Relaxed structures: P-3m1 CaI2(0001) on R-3m Sr2NI(0001)

3 cells of CaI2(0001) on 4 of Sr2NI(0001), with [01-10] along [1-210]; the film is strained by +3.3% and +3.3% in the plane and −2.8% along its normal. The learned potential PET-MAD placed the film on the substrate, for up to three pairs of terminations. DFT then relaxed up to 6 Å on each side of the interface, with the rest of the substrate held and the rest of the film rigid, and the same atoms of each slab alone.

The interface (9 Ca, 30 I, 12 N and 24 Sr atoms), relaxed in r2SCAN+rVV10:
75
Lattice="-8.0054 0 0 4.0027 -6.9329 0 0 0 57.6" pbc="T T F"
I 1.967 -5.795 7.232
I -0.034 -2.328 7.232
Sr 1.942 -3.501 9.591
Sr -0.059 -0.034 9.591
Sr 0.043 -6.909 9.662
Sr -1.958 -3.442 9.662
N -3.986 -4.611 10.931
N -5.987 -1.145 10.931
N -0.02 -4.63 10.974
N -2.022 -1.164 10.974
Sr -2.015 -5.787 12.246
Sr -4.016 -2.32 12.246
Sr 2.015 -5.77 12.272
Sr 0.013 -2.304 12.272
I -2.001 -3.466 14.785
I 2.001 -3.466 14.785
I -4.003 0 14.785
I 0 0 14.785
Sr -4.003 -4.622 17.327
Sr 0 -4.622 17.327
Sr -6.004 -1.155 17.327
Sr -2.001 -1.155 17.327
N -2.001 -5.777 18.641
N 2.001 -5.777 18.641
N -4.003 -2.311 18.641
N 0 -2.311 18.641
Sr -2.001 -3.466 19.956
Sr 2.001 -3.466 19.956
Sr -4.003 0 19.956
Sr 0 0 19.956
I -4.003 -4.622 22.497
I 0 -4.622 22.497
I -6.004 -1.155 22.497
I -2.001 -1.155 22.497
Sr -1.989 -5.769 25.041
Sr 1.986 -5.783 25.018
Sr -3.991 -2.302 25.041
Sr -0.016 -2.317 25.019
N -3.991 -6.925 26.317
N -5.992 -3.458 26.319
N -2.02 -3.474 26.355
N -4.021 -0.008 26.354
Sr -4.048 -4.648 27.621
Sr -6.049 -1.181 27.62
Sr 0.05 -4.59 27.686
Sr -1.953 -1.125 27.686
I 2.025 -5.762 30.049
I 0.024 -2.287 30.048
I -3.754 -2.12 33.44
I -3.723 -6.738 33.498
I 0.237 -4.456 33.525
Ca -1.077 -6.754 35.213
Ca -5.081 -4.436 35.177
Ca -1.082 -2.125 35.169
I 1.604 -6.759 36.888
I -2.426 -4.421 36.888
I -6.419 -2.134 36.886
I -3.753 -6.735 40.246
I 0.249 -4.424 40.246
I -3.753 -2.113 40.246
Ca -1.085 -6.734 41.962
Ca -5.087 -4.423 41.962
Ca -1.085 -2.112 41.962
I 1.583 -6.733 43.677
I -2.42 -4.422 43.677
I -6.422 -2.111 43.677
I -3.758 -6.733 47.016
I 0.244 -4.422 47.016
I -3.758 -2.111 47.016
Ca -1.09 -6.735 48.721
Ca -5.092 -4.424 48.721
Ca -1.09 -2.113 48.721
I 1.58 -6.732 50.414
I -2.423 -4.421 50.414
I -6.426 -2.11 50.414

The strained slab of P-3m1 CaI2(0001) alone (9 Ca and 18 I atoms), relaxed in r2SCAN+rVV10:
27
Lattice="-8.0054 0 0 4.0027 -6.9329 0 0 0 30.24" pbc="T T F"
I -3.743 -6.737 6.67
I 0.26 -4.426 6.67
I -3.743 -2.115 6.67
Ca -1.074 -6.738 8.371
Ca -5.076 -4.427 8.371
Ca -1.074 -2.116 8.371
I 1.593 -6.735 10.079
I -2.409 -4.424 10.079
I -6.412 -2.113 10.079
I -3.749 -6.738 13.402
I 0.253 -4.427 13.402
I -3.749 -2.116 13.402
Ca -1.081 -6.737 15.118
Ca -5.083 -4.426 15.118
Ca -1.081 -2.115 15.118
I 1.587 -6.736 16.833
I -2.416 -4.425 16.833
I -6.418 -2.114 16.833
I -3.755 -6.736 20.172
I 0.248 -4.425 20.172
I -3.754 -2.114 20.172
Ca -1.086 -6.738 21.877
Ca -5.089 -4.427 21.877
Ca -1.086 -2.116 21.877
I 1.583 -6.735 23.57
I -2.419 -4.424 23.57
I -6.422 -2.113 23.57
